Relaxed surfaces of Ca2Ni2O5 (Pbam)

Miller indices refer to the conventional cell with roughly a = 5.3 Å, b = 10.3 Å, c = 3.8 Å. A slab's termination, or an adsorbate's site, needn't be the most stable one. Unless it was free, the lattice is the bulk crystal's, which may come from another functional.

A (010) slab (4 Ca, 4 Ni and 10 O atoms, net moment 0.1 μB), relaxed in RPBE:
18
Lattice="3.756 0 0 0 5.3801 0 0 0 24.7447" pbc="T T F"
O 1.878 3.159 7.769
O 0 1.291 8.504
Ni 1.878 1.557 8.495
Ca 0 4.257 8.477
O 1.878 0.093 9.802
O 0 3.741 10.779
Ca 0 1.147 11.034
Ni 1.878 3.968 11.102
O 1.878 2.306 11.988
O 1.878 4.996 12.756
Ni 1.878 1.278 13.642
Ca 0 3.837 13.711
O 0 1.051 13.966
O 1.878 2.783 14.943
O 0 3.981 16.241
Ni 1.878 4.247 16.25
Ca 0 1.567 16.267
O 1.878 0.469 16.976

A (010) slab with H added as an adsorbate (8 Ca, 1 H, 8 Ni and 20 O atoms, net moment 0.3 μB), relaxed in RPBE with the first 18 atoms held:
37
Lattice="3.756 5.3801 0 -3.756 5.3801 0 0 0 24.7447" pbc="T T F"
O -1.878 3.159 6.519
O 1.878 3.159 6.519
Ca 0 4.257 7.227
Ni -1.878 6.937 7.245
Ni 1.878 6.937 7.245
Ca 0 9.637 7.227
O 0 1.291 7.254
O 0 6.671 7.254
O -1.878 5.473 8.552
O 1.878 5.473 8.552
O 0 3.741 9.529
O 0 9.121 9.529
Ca 0 1.147 9.784
Ca 0 6.527 9.784
Ni -1.878 3.968 9.852
Ni 1.878 3.968 9.852
O -1.878 7.687 10.738
O 1.878 7.687 10.738
O -1.882 4.991 11.513
O 1.883 4.976 11.519
Ni 1.888 6.649 12.375
Ni -1.888 6.655 12.392
Ca -0.006 3.858 12.454
Ca 0.006 9.185 12.45
O -0.001 1.043 12.718
O 0.002 6.47 12.685
O -1.855 2.775 13.746
O 1.853 2.726 13.771
O -0.02 4.15 14.947
Ca -0.037 1.683 14.968
Ni -1.901 4.266 14.99
Ni 1.904 4.289 15.006
Ca 0.034 6.922 14.978
O 0.015 9.366 14.987
O 1.925 5.884 15.778
O -1.926 5.912 16.037
H -1.975 5.622 16.961

A (010) slab with H added as an adsorbate (8 Ca, 1 H, 8 Ni and 20 O atoms, net moment 0.2 μB), relaxed in RPBE with the first 18 atoms held:
37
Lattice="3.756 5.3801 0 -3.756 5.3801 0 0 0 24.7447" pbc="T T F"
O -1.878 3.159 6.519
O 1.878 3.159 6.519
Ca 0 4.257 7.227
Ni -1.878 6.937 7.245
Ni 1.878 6.937 7.245
Ca 0 9.637 7.227
O 0 1.291 7.254
O 0 6.671 7.254
O -1.878 5.473 8.552
O 1.878 5.473 8.552
O 0 3.741 9.529
O 0 9.121 9.529
Ca 0 1.147 9.784
Ca 0 6.527 9.784
Ni -1.878 3.968 9.852
Ni 1.878 3.968 9.852
O -1.878 7.687 10.738
O 1.878 7.687 10.738
O -2.004 4.973 11.528
O 2.003 4.973 11.528
Ca 0 8.973 12.228
Ca 0 3.827 12.363
Ni -1.9 6.628 12.405
Ni 1.9 6.628 12.405
O 0 6.303 12.554
O 0 1.27 12.799
O -1.629 8.094 13.772
O 1.628 8.095 13.772
O 0 3.972 14.736
Ni -1.884 4.11 15.014
Ni 1.885 4.11 15.014
Ca 0.001 6.664 14.971
Ca 0.001 1.597 15.051
O 0 9.138 15.637
O -1.952 5.719 15.76
O 1.954 5.719 15.76
H 0 9.715 16.425

A (010) slab with CO added as an adsorbate (1 C, 8 Ca, 8 Ni and 21 O atoms, net moment 0.2 μB), relaxed in RPBE with the first 18 atoms held:
38
Lattice="3.756 5.3801 0 -3.756 5.3801 0 0 0 24.7447" pbc="T T F"
O -1.878 3.159 6.519
O 1.878 3.159 6.519
Ca 0 4.257 7.227
Ni -1.878 6.937 7.245
Ni 1.878 6.937 7.245
Ca 0 9.637 7.227
O 0 1.291 7.254
O 0 6.671 7.254
O -1.878 5.473 8.552
O 1.878 5.473 8.552
O 0 3.741 9.529
O 0 9.121 9.529
Ca 0 1.147 9.784
Ca 0 6.527 9.784
Ni -1.878 3.968 9.852
Ni 1.878 3.968 9.852
O -1.878 7.687 10.738
O 1.878 7.687 10.738
O -2.036 4.994 11.503
O 2.033 4.987 11.475
Ni -1.887 6.649 12.344
Ca -0.026 8.993 12.262
Ca 0.041 3.903 12.492
O -0.02 6.32 12.482
Ni 1.93 6.601 12.488
O 0.031 1.526 12.615
O -1.674 8.034 13.748
O 1.65 8.22 13.693
O 2.048 5.62 14.199
Ca 0.057 1.545 14.892
O -0.058 3.883 14.933
Ca -0.012 6.626 14.854
Ni -1.998 4.009 15.145
Ni 1.971 3.92 15.257
O -1.973 5.682 15.705
O 0.063 8.898 15.709
C 1.804 4.323 16.981
O 1.725 4.533 18.112

A (010) slab with CO added as an adsorbate (1 C, 8 Ca, 8 Ni and 21 O atoms, net moment 0.2 μB), relaxed in RPBE with the first 18 atoms held:
38
Lattice="3.756 5.3801 0 -3.756 5.3801 0 0 0 24.7447" pbc="T T F"
O -1.878 3.159 6.519
O 1.878 3.159 6.519
Ca 0 4.257 7.227
Ni -1.878 6.937 7.245
Ni 1.878 6.937 7.245
Ca 0 9.637 7.227
O 0 1.291 7.254
O 0 6.671 7.254
O -1.878 5.473 8.552
O 1.878 5.473 8.552
O 0 3.741 9.529
O 0 9.121 9.529
Ca 0 1.147 9.784
Ca 0 6.527 9.784
Ni -1.878 3.968 9.852
Ni 1.878 3.968 9.852
O -1.878 7.687 10.738
O 1.878 7.687 10.738
O -1.783 4.986 11.511
O 1.781 4.989 11.51
Ca -0.001 3.665 12.295
Ni -1.856 6.639 12.393
Ni 1.854 6.641 12.392
Ca -0.002 9.218 12.475
O -0.001 0.966 12.59
O 0 6.578 12.798
O -1.725 2.774 13.696
O 1.727 2.781 13.69
O 0 9.388 14.84
Ca -0.001 1.344 14.976
Ni -1.77 4.126 15.03
Ni 1.77 4.126 15.031
Ca 0.001 7.027 15.115
O -0.001 3.726 15.488
O -1.802 5.762 15.672
O 1.801 5.761 15.679
C -0.039 7.205 18.098
O -0.065 6.956 19.207

A (010) slab (8 Ca, 8 Ni and 20 O atoms, net moment 0.2 μB), relaxed in RPBE with the first 18 atoms held:
36
Lattice="3.756 5.3801 0 -3.756 5.3801 0 0 0 24.7447" pbc="T T F"
O -1.878 3.159 6.519
O 1.878 3.159 6.519
Ca 0 4.257 7.227
Ni -1.878 6.937 7.245
Ni 1.878 6.937 7.245
Ca 0 9.637 7.227
O 0 1.291 7.254
O 0 6.671 7.254
O -1.878 5.473 8.552
O 1.878 5.473 8.552
O 0 3.741 9.529
O 0 9.121 9.529
Ca 0 1.147 9.784
Ca 0 6.527 9.784
Ni -1.878 3.968 9.852
Ni 1.878 3.968 9.852
O -1.878 7.687 10.738
O 1.878 7.687 10.738
O -1.978 4.985 11.513
O 1.978 4.985 11.513
Ca 0 9.032 12.294
Ni -1.9 6.638 12.391
Ni 1.9 6.638 12.391
Ca 0 3.837 12.483
O 0 6.345 12.587
O 0 1.214 12.787
O 1.725 8.15 13.7
O -1.726 8.151 13.7
O 0 4.001 14.849
Ni -1.989 4.123 15.033
Ni 1.99 4.122 15.034
Ca 0 6.713 14.992
Ca 0 1.63 15.077
O 0 9.106 15.481
O -1.965 5.762 15.669
O 1.966 5.761 15.67

A (010) slab with O added as an adsorbate (8 Ca, 8 Ni and 21 O atoms, net moment 0.4 μB), relaxed in RPBE with the first 24 atoms held:
37
Lattice="3.756 5.3801 0 -3.756 5.3801 0 0 0 24.7447" pbc="T T F"
O -1.878 3.159 6.519
O 1.878 3.159 6.519
Ca 0 4.257 7.228
Ni -1.878 6.937 7.245
Ni 1.878 6.937 7.245
Ca 0 9.637 7.228
O 0 1.291 7.254
O 0 6.671 7.254
O -1.878 5.473 8.552
O 1.878 5.473 8.552
O 0 3.741 9.529
O 0 9.121 9.529
Ca 0 1.147 9.784
Ca 0 6.527 9.784
Ni -1.878 3.968 9.852
Ni 1.878 3.968 9.852
O -1.878 7.687 10.738
O 1.878 7.687 10.738
O -1.878 4.996 11.506
O 1.878 4.996 11.506
Ni -1.878 6.658 12.392
Ni 1.878 6.658 12.392
Ca 0 3.837 12.461
Ca 0 9.217 12.461
O 0 1.151 12.708
O -0.003 6.367 12.74
O -1.713 8.121 13.739
O 1.747 8.15 13.729
O 0.021 3.774 14.883
Ca -0.117 1.394 15.035
Ni 1.826 4.199 14.987
Ca -0.003 7.123 15.039
O 0.056 9.7 14.994
Ni -1.797 4.143 15.076
O 1.695 5.796 15.71
O -1.407 5.322 16.399
O -2.024 6.535 16.502

A (010) slab (8 Ca, 8 Ni and 20 O atoms, net moment 0.3 μB), relaxed in RPBE with the first 24 atoms held:
36
Lattice="3.756 5.3801 0 -3.756 5.3801 0 0 0 24.7447" pbc="T T F"
O -1.878 3.159 6.519
O 1.878 3.159 6.519
Ca 0 4.257 7.228
Ni -1.878 6.937 7.245
Ni 1.878 6.937 7.245
Ca 0 9.637 7.228
O 0 1.291 7.254
O 0 6.671 7.254
O -1.878 5.473 8.552
O 1.878 5.473 8.552
O 0 3.741 9.529
O 0 9.121 9.529
Ca 0 1.147 9.784
Ca 0 6.527 9.784
Ni -1.878 3.968 9.852
Ni 1.878 3.968 9.852
O -1.878 7.687 10.738
O 1.878 7.687 10.738
O -1.878 4.996 11.506
O 1.878 4.996 11.506
Ni -1.878 6.658 12.392
Ni 1.878 6.658 12.392
Ca 0 3.837 12.461
Ca 0 9.217 12.461
O 0 1.053 12.715
O 0 6.432 12.715
O -1.88 2.788 13.692
O 1.88 2.787 13.692
Ca 0.001 1.563 15.018
O 0 3.974 14.995
Ni -1.877 4.247 14.999
Ni 1.878 4.247 14.999
Ca 0 6.953 15.015
O 0 9.362 14.998
O -1.874 5.85 15.723
O 1.874 5.85 15.721

A (010) slab with Cl added as an adsorbate (8 Ca, 1 Cl, 8 Ni and 20 O atoms, net moment 1.8 μB), relaxed in RPBE with the first 24 atoms held:
37
Lattice="3.756 5.3801 0 -3.756 5.3801 0 0 0 24.7447" pbc="T T F"
O -1.878 3.159 6.519
O 1.878 3.159 6.519
Ca 0 4.257 7.228
Ni -1.878 6.937 7.245
Ni 1.878 6.937 7.245
Ca 0 9.637 7.228
O 0 1.291 7.254
O 0 6.671 7.254
O -1.878 5.473 8.552
O 1.878 5.473 8.552
O 0 3.741 9.529
O 0 9.121 9.529
Ca 0 1.147 9.784
Ca 0 6.527 9.784
Ni -1.878 3.968 9.852
Ni 1.878 3.968 9.852
O -1.878 7.687 10.738
O 1.878 7.687 10.738
O -1.878 4.996 11.506
O 1.878 4.996 11.506
Ni -1.878 6.658 12.392
Ni 1.878 6.658 12.392
Ca 0 3.837 12.461
Ca 0 9.217 12.461
O -0.004 1.451 12.517
O 0.004 6.831 12.517
O -1.878 2.836 13.727
O 1.878 2.913 13.687
O -1.878 5.812 14.171
O 1.878 5.728 14.384
Ca 0.027 1.588 14.902
Ca -0.027 6.968 14.902
Ni -1.878 4.214 14.987
Ni 1.878 4.105 15.227
O -0.092 4.074 15.45
O 0.092 9.454 15.45
Cl -1.878 7.765 16.929

A (010) slab with N added as an adsorbate (8 Ca, 1 N, 8 Ni and 20 O atoms, net moment 0.7 μB), relaxed in RPBE with the first 24 atoms held:
37
Lattice="3.756 5.3801 0 -3.756 5.3801 0 0 0 24.7447" pbc="T T F"
O -1.878 3.159 6.519
O 1.878 3.159 6.519
Ca 0 4.257 7.228
Ni -1.878 6.937 7.245
Ni 1.878 6.937 7.245
Ca 0 9.637 7.228
O 0 1.291 7.254
O 0 6.671 7.254
O -1.878 5.473 8.552
O 1.878 5.473 8.552
O 0 3.741 9.529
O 0 9.121 9.529
Ca 0 1.147 9.784
Ca 0 6.527 9.784
Ni -1.878 3.968 9.852
Ni 1.878 3.968 9.852
O -1.878 7.687 10.738
O 1.878 7.687 10.738
O -1.878 4.996 11.506
O 1.878 4.996 11.506
Ni -1.878 6.658 12.392
Ni 1.878 6.658 12.392
Ca 0 3.837 12.461
Ca 0 9.217 12.461
O 0.014 1.399 12.638
O 0 6.384 12.713
O 1.824 8.063 13.815
O -1.718 7.998 14.113
O 0.022 10.095 14.627
O 0.162 4.299 14.924
Ca -0.101 1.619 14.999
Ni 2.04 4.354 15.012
Ca 0.043 6.709 15.026
Ni -2.239 3.913 15.211
O 1.933 5.876 15.957
N -0.622 3.905 16.138
O -1.334 4.955 16.538

A (010) slab with N added as an adsorbate (8 Ca, 1 N, 8 Ni and 20 O atoms, net moment 0.8 μB), relaxed in RPBE with the first 24 atoms held:
37
Lattice="3.756 5.3801 0 -3.756 5.3801 0 0 0 24.7447" pbc="T T F"
O -1.878 3.159 6.519
O 1.878 3.159 6.519
Ca 0 4.257 7.228
Ni -1.878 6.937 7.245
Ni 1.878 6.937 7.245
Ca 0 9.637 7.228
O 0 1.291 7.254
O 0 6.671 7.254
O -1.878 5.473 8.552
O 1.878 5.473 8.552
O 0 3.741 9.529
O 0 9.121 9.529
Ca 0 1.147 9.784
Ca 0 6.527 9.784
Ni -1.878 3.968 9.852
Ni 1.878 3.968 9.852
O -1.878 7.687 10.738
O 1.878 7.687 10.738
O -1.878 4.996 11.506
O 1.878 4.996 11.506
Ni -1.878 6.658 12.392
Ni 1.878 6.658 12.392
Ca 0 3.837 12.461
Ca 0 9.217 12.461
O -0.005 1.018 12.639
O 0.007 6.687 12.655
O 1.772 2.601 13.815
O -1.755 2.591 14.064
O 0.056 4.553 14.697
O -0.012 9.584 14.799
Ca 0.069 1.328 14.926
Ni -1.817 4.265 15.018
Ca -0.098 6.964 14.961
Ni 1.833 4.115 15.224
O -1.868 5.794 15.92
N 1.848 4.844 16.777
O 1.772 6.036 16.987

A (010) slab with CO added as an adsorbate (1 C, 8 Ca, 8 Ni and 21 O atoms, net moment 0.1 μB), relaxed in RPBE with the first 24 atoms held:
38
Lattice="3.756 5.3801 0 -3.756 5.3801 0 0 0 24.7447" pbc="T T F"
O -1.878 3.159 6.519
O 1.878 3.159 6.519
Ca 0 4.257 7.228
Ni -1.878 6.937 7.245
Ni 1.878 6.937 7.245
Ca 0 9.637 7.228
O 0 1.291 7.254
O 0 6.671 7.254
O -1.878 5.473 8.552
O 1.878 5.473 8.552
O 0 3.741 9.529
O 0 9.121 9.529
Ca 0 1.147 9.784
Ca 0 6.527 9.784
Ni -1.878 3.968 9.852
Ni 1.878 3.968 9.852
O -1.878 7.687 10.738
O 1.878 7.687 10.738
O -1.878 4.996 11.506
O 1.878 4.996 11.506
Ni -1.878 6.658 12.392
Ni 1.878 6.658 12.392
Ca 0 3.837 12.461
Ca 0 9.217 12.461
O 0.003 6.431 12.649
O -0.006 1.133 12.81
O -1.675 8.151 13.758
O 1.697 8.066 13.99
O 0.058 4.225 14.767
Ca 0.03 1.775 15.025
Ca -0.047 6.697 15.025
Ni 1.892 4.082 15.069
Ni -1.89 4.192 15.138
O -2.029 5.878 15.686
O -0.155 9.164 15.931
O 2.239 5.486 16.336
C 3.228 4.732 16.896
O -0.066 10.207 18.002

A (010) slab with OH added as an adsorbate (8 Ca, 1 H, 8 Ni and 21 O atoms, net moment 1.7 μB), relaxed in RPBE with the first 24 atoms held:
38
Lattice="3.756 5.3801 0 -3.756 5.3801 0 0 0 24.7447" pbc="T T F"
O -1.878 3.159 6.519
O 1.878 3.159 6.519
Ca 0 4.257 7.228
Ni -1.878 6.937 7.245
Ni 1.878 6.937 7.245
Ca 0 9.637 7.228
O 0 1.291 7.254
O 0 6.671 7.254
O -1.878 5.473 8.552
O 1.878 5.473 8.552
O 0 3.741 9.529
O 0 9.121 9.529
Ca 0 1.147 9.784
Ca 0 6.527 9.784
Ni -1.878 3.968 9.852
Ni 1.878 3.968 9.852
O -1.878 7.687 10.738
O 1.878 7.687 10.738
O -1.878 4.996 11.506
O 1.878 4.996 11.506
Ni -1.878 6.658 12.392
Ni 1.878 6.658 12.392
Ca 0 3.837 12.461
Ca 0 9.217 12.461
O 0.007 1.426 12.545
O -0.007 6.806 12.545
O 1.878 2.82 13.74
O -1.878 2.916 13.665
O 1.878 5.752 14.167
O -1.878 5.684 14.538
Ca -0.051 1.566 14.921
Ca 0.051 6.946 14.921
Ni 1.878 4.174 15.042
Ni -1.878 4.033 15.285
O 0.1 4.031 15.556
O -0.1 9.411 15.556
O 1.878 7.705 16.368
H 1.878 7.973 17.298

A (111) slab (16 Ca, 16 Ni and 40 O atoms), relaxed in r2SCAN with the first 30 atoms held:
72
Lattice="6.4354 0 0 2.1156 10.6016 0 0 0 28.2802" pbc="T T F"
O 3.489 6.767 11.81
O 1.465 4.74 12.077
Ca 3.062 9.088 12.188
Ni 6.425 9.061 12.286
O 5.649 3.45 12.4
O 3.306 2.284 12.691
O 7.582 7.584 12.691
O 0.963 1.117 12.983
Ni 2.303 6.108 13.096
Ca 5.666 6.081 13.195
O 7.263 10.429 13.305
O 5.239 8.402 13.573
O 3.625 5.001 13.732
Ni 4.463 3.299 13.838
Ca 1.39 3.267 13.934
Ca 3.106 0.438 14.346
Ni 6.47 0.406 14.443
O 2.988 9.306 14.548
O 1.374 5.905 14.707
O 5.784 3.878 14.975
Ca 7.382 8.225 15.085
Ni 4.31 8.199 15.184
O 3.534 2.588 15.297
O 1.191 1.422 15.589
O 5.466 6.722 15.589
O 5.283 0.255 15.881
Ni 6.622 5.246 15.994
Ca 3.55 5.219 16.092
O 5.148 9.567 16.203
O 3.123 7.539 16.471
O 3.145 1.316 7.83
O 5.487 0.387 8.509
Ca 1.357 2.432 8.726
Ni 4.454 1.846 8.835
O 5.758 7.612 9.177
Ca 5.405 9.83 9.285
Ni 2.231 9.931 9.506
O 5.681 2.991 9.579
O 1.558 4.52 9.622
O 3.347 8.468 9.713
O 3.293 2.111 10.214
O 0.992 0.757 10.288
Ca 7.66 6.847 10.264
Ni 4.545 7.118 10.306
O 7.369 9.331 10.694
Ni 6.673 4.164 10.856
O 5.585 5.743 10.907
Ca 3.589 4.24 11.116
Ni 2.22 1.288 11.552
Ca 5.368 1.347 11.571
O 5.105 10.149 11.609
Ni 2.276 2.418 16.728
Ca 5.564 2.358 16.709
O 1.508 4.159 16.671
Ca 3.023 10.067 17.164
O 7.462 8.564 17.374
Ni 6.375 10.144 17.424
O 5.68 4.976 17.587
O 3.504 2.95 17.992
Ni 2.068 7.189 17.975
Ca 5.389 7.461 18.016
O 1.203 1.596 18.065
O 3.267 5.841 18.568
O 5.252 0.714 18.701
O 5.054 9.788 18.658
Ni 4.382 4.378 18.775
Ca 1.208 4.477 18.995
O 7.29 6.695 19.104
Ni 6.478 1.86 19.446
Ca 3.14 1.274 19.553
O 5.445 3.319 19.771
O 1.353 2.39 20.45

A (101) slab (16 Ca, 16 Ni and 40 O atoms), relaxed in r2SCAN with the first 30 atoms held:
72
Lattice="6.4354 0 0 0 10.1615 0 0 0 29.0695" pbc="T T F"
O 2.988 2.179 12.045
O 3.306 5.081 12.267
O 3.625 7.982 12.49
Ca 0.946 1.297 12.868
O 0.963 4.046 12.88
Ni 4.31 1.3 12.97
Ni 4.463 6.381 13.077
Ca 1.39 6.378 13.179
O 1.374 9.127 13.167
O 5.148 2.902 13.556
O 5.466 0 13.779
O 5.784 7.26 14.002
O 3.123 1.035 14.391
Ca 3.106 3.784 14.379
Ni 0.034 3.781 14.481
Ni 0.187 8.861 14.588
O 3.534 6.115 14.678
Ca 3.55 8.864 14.69
O 0.872 2.179 15.068
O 1.191 5.081 15.291
O 1.509 7.982 15.513
Ca 5.266 1.297 15.891
O 5.283 4.046 15.903
Ni 2.194 1.3 15.993
Ni 2.347 6.381 16.1
Ca 5.71 6.378 16.202
O 5.693 9.127 16.19
O 3.032 2.902 16.579
O 3.35 0 16.802
O 3.669 7.26 17.025
O 3.078 2.518 8.059
Ca 1.175 3.785 8.464
O 5.603 2.107 8.711
Ni 4.371 3.454 8.749
O 1.467 5.993 8.835
O 5.572 4.825 9.064
Ca 3.33 0.948 9.874
Ni 0.103 1.293 10.038
O 3.22 4.157 9.953
Ni 0.223 6.185 10.018
Ca 3.348 6.523 10.115
O 3.642 8.884 10.183
O 0.866 2.923 10.549
O 1.298 0.038 10.656
O 1.28 7.268 11.063
O 5.204 1.017 11.338
O 5.423 6.256 11.367
Ni 2.177 3.796 11.473
Ca 5.265 3.889 11.455
Ni 2.348 8.834 11.501
Ca 5.68 8.783 11.656
Ca 0.977 3.703 17.414
Ni 4.308 3.753 17.568
Ni 4.48 8.877 17.597
Ca 1.392 8.97 17.614
O 1.234 1.175 17.703
O 1.453 6.098 17.732
O 5.376 2.188 18.007
O 5.358 5.119 18.413
O 5.79 8.004 18.52
O 3.014 3.803 18.887
Ca 3.309 1.442 18.955
Ni 0.119 6.373 19.031
Ni 6.434 1.104 19.052
O 3.436 9.237 19.116
Ca 3.327 6.029 19.196
O 1.085 9.906 20.005
O 5.19 0.913 20.235
Ni 2.286 8.535 20.32
O 1.053 7.187 20.358
Ca 5.482 8.866 20.606
O 3.579 7.599 21.011

A (100) slab (8 Ca, 8 Ni and 20 O atoms, net moment 3.7 μB), relaxed in r2SCAN with the first 16 atoms held:
36
Lattice="3.6899 0 0 0 10.1615 0 0 0 25.1765" pbc="T T F"
O 1.845 2.179 10.535
Ca 0 6.378 11.193
O 0 9.127 11.214
Ni 1.845 8.861 11.371
Ni 1.845 3.781 11.558
Ca 0 1.297 11.735
O 0 4.046 11.715
O 1.845 7.26 12.394
O 1.845 0 12.783
O 1.845 2.902 13.171
Ca 0 8.864 13.83
O 0 6.115 13.85
Ni 1.845 6.381 14.007
Ni 1.845 1.3 14.194
O 0 1.035 14.351
Ca 0 3.784 14.372
O 1.845 10.107 7.949
O 1.845 2.967 7.994
O 0 6.221 8.397
Ni 1.845 6.308 8.732
Ni 1.845 1.435 8.802
Ca 0 9.048 8.756
Ca 0 3.751 9.117
O 0 1.275 9.173
O 1.845 7.91 9.751
O 1.845 5.045 10.177
O 1.845 8.053 15.05
O 1.845 5.053 15.387
O 1.845 2.16 15.905
Ca 0 6.243 16.496
Ca 0 1.297 16.721
Ni 1.845 3.828 16.883
Ni 1.845 8.554 16.89
O 0 9.245 16.975
O 0 3.832 17.217
O 1.845 7 17.696

A (001) slab (12 Ca, 12 Ni and 30 O atoms, net moment 2.1 μB), relaxed in r2SCAN with the first 18 atoms held:
54
Lattice="5.2725 0 0 0 10.1615 0 0 0 24.2446" pbc="T T F"
O 0 0 11.2
Ni 3.861 1.3 11.2
O 2.248 2.179 11.2
O 4.884 2.902 11.2
Ni 1.225 3.781 11.2
O 2.636 5.081 11.2
Ni 4.048 6.381 11.2
O 0.389 7.26 11.2
O 3.025 7.982 11.2
Ni 1.411 8.861 11.2
O 3.704 1.035 13.045
Ca 1.047 1.297 13.045
Ca 3.683 3.784 13.045
O 1.068 4.046 13.045
O 4.205 6.115 13.045
Ca 1.589 6.378 13.045
Ca 4.225 8.864 13.045
O 1.569 9.127 13.045
O 0.049 0.007 7.347
O 2.686 5.074 7.347
O 0.189 7.23 7.437
O 2.825 8.012 7.437
O 2.535 2.22 7.494
O 5.172 2.861 7.494
Ni 3.811 6.501 7.523
Ni 1.175 8.741 7.523
Ni 4.119 1.364 7.576
Ni 1.483 3.717 7.576
Ca 1.231 1.256 9.296
Ca 3.867 3.825 9.296
O 4.156 6.139 9.345
Ca 1.483 6.385 9.328
Ca 4.119 8.857 9.328
O 1.519 9.103 9.345
O 3.711 0.985 9.37
O 1.075 4.096 9.37
O 5.272 -0.001 14.946
Ni 3.861 1.291 14.92
O 2.252 2.161 14.869
O 4.889 2.919 14.869
Ni 1.224 3.79 14.92
O 2.635 5.082 14.946
Ni 4.045 6.374 14.921
O 0.383 7.241 14.87
O 3.019 8.002 14.87
Ni 1.409 8.869 14.921
Ca 1.124 1.286 16.608
Ca 3.761 3.795 16.608
Ca 1.507 6.362 16.61
Ca 4.143 8.88 16.61
O 3.816 1.219 16.801
O 1.18 3.862 16.801
O 4.091 6.299 16.8
O 1.455 8.943 16.8

A (131) slab (20 Ca, 20 Ni and 50 O atoms, net moment 0.2 μB), relaxed in r2SCAN with the first 36 atoms held:
90
Lattice="6.4354 0 0 -0.0885 13.6201 0 0 0 27.4427" pbc="T T F"
Ca 3.018 8.998 11.623
Ni -0.054 8.928 11.697
O 3.489 2.184 12.021
O 0.919 4.926 12.057
Ni 4.374 11.803 12.38
Ca 1.302 11.733 12.454
O 2.944 6.875 12.677
Ni 2.303 1.04 12.905
O 5.194 8.179 12.934
Ca 5.666 0.974 12.983
O 3.536 13.388 13.009
O 1.146 2.549 13.166
O 1.102 9.359 13.166
O 5.103 5.329 13.324
Ni -0.01 4.057 13.428
Ca 3.062 4.123 13.35
O 3.445 10.538 13.399
O 5.696 11.843 13.656
Ca 0.902 6.985 13.878
Ni 4.265 6.915 13.953
O 1.374 0.171 14.276
O 5.239 2.913 14.312
Ni 2.258 9.79 14.636
Ca 5.622 9.72 14.71
O 0.828 4.862 14.932
O 3.079 6.166 15.19
Ni 0.099 12.647 15.16
Ca 3.462 12.581 15.238
O 1.42 11.375 15.265
O 5.466 0.536 15.422
O 5.422 7.346 15.422
Ca 0.946 2.11 15.606
O 2.988 3.316 15.579
Ni 4.31 2.044 15.684
O 1.329 8.525 15.654
O 3.58 9.83 15.911
O 1.418 6.018 7.719
Ni 1.685 1.931 8.336
O 0.61 10.327 8.313
O 0.713 0.456 8.452
O 1.288 3.689 8.539
Ca 3.278 4.88 8.52
Ni 0.152 5.116 8.506
O 5.51 6.686 8.496
O 3.182 9.317 8.696
O 3.208 12.158 8.659
Ca 1.103 8.021 8.754
Ni 4.3 7.952 9.024
O 3.324 2.139 9.123
Ni 2.114 10.848 9.204
Ca 5.086 10.937 9.341
O 5.326 4.335 9.56
O 3.051 6.861 9.788
Ni 0.141 0.346 10.127
Ca 3.507 0.128 10.299
O 5.07 8.895 10.417
Ni 4.362 3.034 10.572
O 0.938 10.106 10.69
O 5.745 1.856 10.771
Ca 1.345 3.055 10.86
O 3.199 4.519 10.925
O 0.785 7.345 11.025
O 3.204 11.335 10.977
O 5.442 12.631 10.96
Ca 5.188 6.1 11.127
Ni 2.092 6.059 11.17
O 1.485 0.214 11.38
Ni 2.13 4.926 16.18
Ca 5.211 5.026 16.24
O 5.611 11.792 16.508
O 3.258 0.791 16.769
Ca 3.608 7.628 17.033
Ni 0.193 7.86 16.957
O 0.751 4.133 17.217
Ni 4.406 10.694 17.303
O 5.061 2.547 17.567
O 5.566 9.333 17.569
Ca 1.218 10.546 17.554
O 3.157 5.278 17.666
Ca 5.413 0.109 17.775
O 1.017 1.384 17.829
O 3.186 11.992 17.836
O 5.776 6.584 17.889
Ni 2.015 13.496 17.863
Ca 2.93 2.988 18.146
O 1.573 8.033 18.162
Ni 0.191 2.963 18.479
O 0.766 12.555 18.603
Ca 1.21 5.855 18.901
O 1.289 3.619 19.671

A (210) slab (20 Ca, 20 Ni and 50 O atoms, net moment 3.6 μB), relaxed in r2SCAN with the first 35 atoms held:
90
Lattice="3.6899 0 0 0 20.9957 0 0 0 28.7834" pbc="T T F"
Ca 0 0.331 11.903
O 0 11.089 11.857
Ni 1.845 10.871 12.076
Ca 0 8.422 12.528
O 0 18.671 12.614
Ni 1.845 18.968 12.699
O 1.845 15.39 12.763
O 1.845 4.193 12.945
O 1.845 12.484 13.116
O 1.845 20.775 13.287
Ni 1.845 6 13.533
O 1.845 9.578 13.468
O 0 6.296 13.618
Ca 0 16.545 13.704
Ni 1.845 14.097 14.156
Ca 0 3.641 14.328
O 0 1.253 14.409
O 0 13.879 14.374
O 1.845 18.064 14.392
Ca 0 11.491 14.455
Ni 1.845 1.035 14.628
Ca 0 19.582 15.08
O 0 8.836 15.165
O 1.845 5.554 15.315
Ni 1.845 9.132 15.251
O 1.845 15.353 15.496
O 1.845 2.648 15.668
O 1.845 10.939 15.839
O 1.845 20.738 16.02
Ni 1.845 17.16 16.084
O 0 17.456 16.17
Ca 0 6.71 16.256
Ni 1.845 4.261 16.707
O 0 4.043 16.926
Ca 0 14.801 16.88
O 0 17.369 7.407
Ni 1.845 17.803 7.681
O 1.845 14.196 7.754
O 1.845 19.497 8.172
O 1.845 11.271 8.48
Ca 0 15.288 8.593
Ni 1.845 12.931 8.93
O 0 12.86 9.33
O 0 0.087 9.362
O 1.845 16.811 9.364
Ni 1.845 20.745 9.447
Ca 0 2.45 9.523
Ca 0 10.443 9.514
O 0 7.537 9.836
O 1.845 4.029 10.006
Ca 0 18.302 10.05
Ni 1.845 7.739 10.15
O 1.845 14.08 10.421
O 1.845 1.351 10.543
O 1.845 9.536 10.746
O 1.845 19.473 10.91
Ni 1.845 15.846 10.977
Ca 0 5.334 11.146
O 0 16.125 11.08
Ni 1.845 2.95 11.634
O 0 2.744 11.83
O 1.845 6.786 11.814
Ca 0 13.515 11.799
O 0 12.378 16.947
Ca 0 1.605 16.957
O 1.845 8.32 16.983
Ni 1.845 12.184 17.144
Ca 0 9.814 17.6
O 0 20.088 17.773
O 1.845 16.657 17.879
Ni 1.845 20.371 17.854
O 1.845 5.561 18.123
O 1.845 13.768 18.227
O 1.845 1.234 18.362
Ni 1.845 7.417 18.68
Ca 0 17.865 18.687
O 1.845 11.087 18.768
O 0 7.495 19.024
Ca 0 4.907 19.135
Ca 0 12.672 19.251
Ni 1.845 15.364 19.33
O 0 15.022 19.409
O 1.845 19.318 19.458
Ni 1.845 2.137 20.021
O 0 2.844 19.954
Ca 0 20.708 20.356
O 1.845 16.568 20.63
Ni 1.845 18.252 21.111
O 1.845 0.853 21.197
O 0 18.669 21.43
